Relaxed structures: I41md TaAs(001) on F-43m BAs(100)

4 cells of TaAs(001) on 4 of BAs(100), with [100] along [011]; the film is strained by −1.7% and −1.7% in the plane and +1.7% along its normal. The learned potential PET-MAD placed the film on the substrate, for up to three pairs of terminations. DFT then relaxed up to 6 Å on each side of the interface, with the rest of the substrate held and the rest of the film rigid, and the same atoms of each slab alone.

The interface (56 As, 40 B and 16 Ta atoms), relaxed in r2SCAN+rVV10:
112
Lattice="6.7606 0 0 0 6.7606 0 0 0 48" pbc="T T F"
B 3.373 3.38 6.771
B 3.384 0 7
As 0.004 2.063 7.67
As 0.002 4.701 7.672
As 3.384 1.738 7.853
As 3.382 5.024 7.853
B 1.58 1.749 9.005
B 5.19 1.747 9.008
B 1.578 5.013 9.007
B 5.188 5.011 9.009
As 1.65 0.001 10.138
As 5.112 0 10.139
As 1.713 3.381 10.246
As 5.05 3.379 10.248
B 3.38 0 11.33
B 0 0 11.377
B 0.001 3.38 11.402
B 3.381 3.38 11.424
As 0 1.69 12.574
As 3.38 1.69 12.574
As 0 5.07 12.574
As 3.38 5.07 12.574
B 1.69 1.69 13.769
B 5.07 1.69 13.769
B 1.69 5.07 13.769
B 5.07 5.07 13.769
As 1.69 0 14.964
As 5.07 0 14.964
As 1.69 3.38 14.964
As 5.07 3.38 14.964
B 0 0 16.159
B 3.38 0 16.159
B 0 3.38 16.159
B 3.38 3.38 16.159
As 0 1.69 17.354
As 3.38 1.69 17.354
As 0 5.07 17.354
As 3.38 5.07 17.354
B 1.69 1.69 18.549
B 5.07 1.69 18.549
B 1.69 5.07 18.549
B 5.07 5.07 18.549
As 1.69 0 19.744
As 5.07 0 19.744
As 1.69 3.38 19.744
As 5.07 3.38 19.744
B 0 0 20.939
B 3.38 0 20.939
B 0 3.38 20.939
B 3.38 3.38 20.939
As 0 1.69 22.135
As 3.38 1.69 22.135
As 0 5.07 22.135
As 3.38 5.07 22.135
B 1.69 1.69 23.33
B 5.07 1.69 23.33
B 1.69 5.07 23.33
B 5.07 5.07 23.33
As 1.69 0 24.525
As 5.07 0 24.525
As 1.69 3.38 24.525
As 5.07 3.38 24.525
B 3.372 3.354 25.688
B 3.372 6.735 25.688
B 0.011 0.038 25.754
B 0.011 3.418 25.754
As 3.395 1.651 26.862
As 3.395 5.031 26.862
As 0.01 1.741 26.972
As 0.01 5.121 26.972
B 5.018 1.67 28.119
B 5.018 5.05 28.119
B 1.792 1.657 28.199
B 1.792 5.037 28.199
As 4.805 3.361 29.327
As 4.805 6.741 29.327
As 1.216 0.112 29.433
As 1.216 3.493 29.433
B 2.734 2.096 29.703
B 2.734 5.477 29.703
Ta 6.379 0.225 31.433
Ta 2.991 0.266 31.364
Ta 2.991 3.646 31.364
Ta 6.379 3.606 31.433
As 1.295 1.948 32.446
As 4.713 1.936 32.416
As 1.295 5.329 32.446
As 4.713 5.317 32.416
Ta 3.005 1.956 34.388
Ta 6.384 1.952 34.389
Ta 3.005 5.336 34.388
Ta 6.384 5.333 34.389
As 1.317 0.263 35.402
As 4.691 0.261 35.398
As 1.317 3.643 35.402
As 4.691 3.642 35.398
Ta 1.321 1.952 37.368
Ta 4.701 1.952 37.368
Ta 1.321 5.333 37.368
Ta 4.701 5.333 37.368
As 3.011 0.263 38.378
As 6.391 0.263 38.378
As 3.011 3.643 38.378
As 6.391 3.643 38.378
Ta 1.318 0.264 40.393
Ta 4.699 0.264 40.393
Ta 1.318 3.644 40.393
Ta 4.699 3.644 40.393
As 3.009 1.952 41.372
As 6.389 1.952 41.372
As 3.009 5.332 41.372
As 6.389 5.332 41.372

The strained slab of I41md TaAs(001) alone (16 As and 16 Ta atoms), relaxed in r2SCAN+rVV10:
32
Lattice="6.7606 0 0 0 6.7606 0 0 0 23.04" pbc="T T F"
Ta 3.161 0.212 6.532
Ta 6.276 0.208 6.532
Ta 2.893 3.585 6.53
Ta 6.544 3.588 6.53
As 1.337 1.801 7.383
As 4.72 1.996 7.381
As 4.717 5.181 7.376
As 1.339 5.376 7.378
Ta 3.029 1.898 9.368
Ta 6.408 1.898 9.369
Ta 3.029 5.279 9.366
Ta 6.408 5.279 9.366
As 1.338 0.208 10.379
As 4.719 0.208 10.368
As 1.338 3.589 10.368
As 4.719 3.589 10.379
Ta 1.339 1.898 12.334
Ta 4.719 1.898 12.334
Ta 1.339 5.278 12.334
Ta 4.719 5.278 12.334
As 3.029 0.208 13.344
As 6.409 0.208 13.344
As 3.029 3.589 13.344
As 6.409 3.589 13.344
Ta 1.336 0.21 15.358
Ta 4.717 0.21 15.358
Ta 1.336 3.59 15.358
Ta 4.717 3.59 15.358
As 3.027 1.897 16.337
As 6.407 1.897 16.337
As 3.027 5.278 16.337
As 6.407 5.278 16.337

The interface (56 As, 40 B and 16 Ta atoms), relaxed in r2SCAN+rVV10:
112
Lattice="6.7606 0 0 0 6.7606 0 0 0 50.4" pbc="T T F"
As 3.379 2.132 7.466
As 3.378 4.646 7.467
B 2.387 1.756 9.204
B 4.371 1.759 9.207
B 2.39 5.006 9.21
B 4.367 5.01 9.212
As 1.796 0.002 10.087
As 4.967 0.004 10.085
As 1.741 3.38 10.223
As 5.02 3.385 10.221
B 0 0.001 11.23
B 0 3.382 11.342
B 3.382 0.001 11.462
B 3.381 3.38 11.524
As 0.001 1.676 12.527
As 0.001 5.089 12.527
As 3.381 1.679 12.632
As 3.381 5.082 12.633
B 1.69 1.69 13.771
B 5.07 1.69 13.771
B 1.69 5.07 13.771
B 5.07 5.07 13.771
As 1.69 0 14.966
As 5.07 0 14.966
As 1.69 3.38 14.966
As 5.07 3.38 14.966
B 0 0 16.161
B 3.38 0 16.161
B 0 3.38 16.161
B 3.38 3.38 16.161
As 0 1.69 17.356
As 3.38 1.69 17.356
As 0 5.07 17.356
As 3.38 5.07 17.356
B 1.69 1.69 18.551
B 5.07 1.69 18.551
B 1.69 5.07 18.551
B 5.07 5.07 18.551
As 1.69 0 19.746
As 5.07 0 19.746
As 1.69 3.38 19.746
As 5.07 3.38 19.746
B 0 0 20.941
B 3.38 0 20.941
B 0 3.38 20.941
B 3.38 3.38 20.941
As 0 1.69 22.136
As 3.38 1.69 22.136
As 0 5.07 22.136
As 3.38 5.07 22.136
B 1.69 1.69 23.331
B 5.07 1.69 23.331
B 1.69 5.07 23.331
B 5.07 5.07 23.331
As 1.69 0 24.526
As 5.07 0 24.526
As 1.69 3.38 24.526
As 5.07 3.38 24.526
B 0 0 25.722
B 3.38 0 25.722
B 0 3.38 25.722
B 3.38 3.38 25.722
As 0.021 1.691 26.892
As 3.366 1.691 26.878
As 0.025 5.071 26.914
As 3.381 5.071 26.983
B 5.048 1.692 28.003
B 1.716 1.692 28.085
B 5.142 5.073 28.138
B 1.646 5.073 28.195
As 5.189 0.083 29.255
As 5.19 3.303 29.255
As 1.611 0.064 29.37
As 1.611 3.321 29.369
B 3.395 0.017 30.334
B 3.395 3.373 30.333
B 6.748 0.766 30.603
B 6.747 2.621 30.604
As 3.967 5.076 31.424
As 3.884 1.697 31.48
Ta 5.919 0.098 32.806
Ta 5.919 3.308 32.807
Ta 2.816 0 33.154
Ta 2.817 3.403 33.155
As 0.903 5.082 33.784
As 0.948 1.702 33.877
As 4.43 1.703 34.243
As 4.469 5.083 34.206
Ta 0.933 0.008 35.89
Ta 0.933 3.398 35.89
Ta 4.317 0.008 36.123
Ta 4.317 3.399 36.123
As 2.579 1.703 37.022
As 6.058 1.703 37.025
As 2.576 5.084 37.017
As 6.059 5.084 37.025
Ta 0.936 1.703 38.997
Ta 4.317 1.703 38.997
Ta 0.936 5.084 38.997
Ta 4.317 5.084 38.997
As 2.627 0.013 40.007
As 6.007 0.013 40.007
As 2.627 3.393 40.007
As 6.007 3.393 40.007
Ta 2.629 1.701 42.022
Ta 6.009 1.701 42.022
Ta 2.629 5.081 42.022
Ta 6.009 5.081 42.022
As 0.936 0.011 43.001
As 4.316 0.011 43.001
As 0.936 3.391 43.001
As 4.316 3.391 43.001
